Relaxed structures from a DFT study of a free-standing (001) film of 7 cation layers cut from polar orthorhombic (Pca21) HfO2; polar axis c, bare, faces named by its polarization as cut

They can include metastable forms, forms that only their symmetry keeps from distorting, and reference structures, such as a clean host or a free molecule. Many lattices were held, and may come from another functional. Learned potentials proposed many of the starting structures, and made any amorphous part.

A film (14 Hf and 28 O atoms), relaxed in r2SCAN+rVV10:
42
Lattice="5.0147 0 0 0 5.2247 0 0 0 31.1" pbc="T T F"
O 4.584 1.265 7.017
O 0.438 3.878 7.017
Hf 0.931 0.28 8.03
Hf 4.09 2.892 8.03
O 2.445 1.571 8.869
O 2.577 4.184 8.87
O 5.007 1.758 9.477
O 0.015 4.37 9.477
Hf 3.554 0.37 10.313
Hf 1.468 2.982 10.313
O 2.722 1.907 11.441
O 2.301 4.519 11.441
O 4.777 0.532 11.988
O 0.245 3.145 11.988
Hf 3.894 2.119 13.092
Hf 1.129 4.732 13.092
O 2.777 0.47 14.024
O 2.245 3.083 14.023
O 0.224 1.076 14.464
O 4.798 3.688 14.464
Hf 1.143 2.535 15.624
Hf 3.88 5.147 15.625
O 2.483 1.273 16.612
O 2.54 3.885 16.612
O 4.991 1.13 17.028
O 0.032 3.742 17.027
Hf 3.583 2.495 17.984
Hf 1.44 5.107 17.985
O 2.877 0.827 19.067
O 2.145 3.439 19.066
O 4.673 2.48 19.715
O 0.35 5.093 19.716
Hf 3.993 0.829 20.805
Hf 1.029 3.441 20.805
O 2.507 2.194 21.616
O 2.516 4.806 21.616
O 0.071 2.039 22.253
O 4.952 4.651 22.253
Hf 1.588 0.731 23.066
Hf 3.435 3.343 23.066
O 2.938 1.722 24.083
O 2.084 4.334 24.083

A film (14 Hf and 28 O atoms), relaxed in r2SCAN+rVV10:
42
Lattice="5.0147 0 0 0 5.2247 0 0 0 31.8" pbc="T T F"
O 1.469 1.122 6.975
O 4.23 3.663 7.33
Hf 2.669 2.412 7.894
Hf 0.36 5.089 8.135
O 3.884 1.092 8.643
O 1.92 3.979 9.049
O 1.537 1.453 9.545
O 4.651 4.363 10.078
Hf 2.99 0.281 10.462
Hf 0.786 2.9 10.839
O 4.169 1.736 11.22
O 2.342 3.997 11.79
O 1.864 1.307 12.12
O 0.044 3.575 12.732
Hf 3.387 2.433 13.076
Hf 1.21 5.051 13.477
O 4.561 0.966 13.825
O 2.747 3.93 14.443
O 2.261 1.392 14.737
O 0.436 4.352 15.336
Hf 3.798 0.274 15.701
Hf 1.62 2.9 16.098
O 4.987 1.72 16.475
O 3.135 4.026 17.062
O 2.673 1.345 17.392
O 0.797 3.65 17.904
Hf 4.228 2.436 18.346
Hf 2.001 5.055 18.718
O 0.421 1.069 19.199
O 3.458 3.883 19.651
O 3.095 1.326 20.098
O 1.023 4.171 20.431
Hf 4.649 0.201 21.088
Hf 2.284 2.855 21.227
O 0.737 1.7 21.906
O 3.199 4.426 22.16
O 3.043 2.058 23.03
O 0.469 4.66 23.061
Hf 1.578 0.907 23.837
Hf 4.058 3.586 23.94
O 0.384 2.207 24.699
O 2.84 4.862 24.825
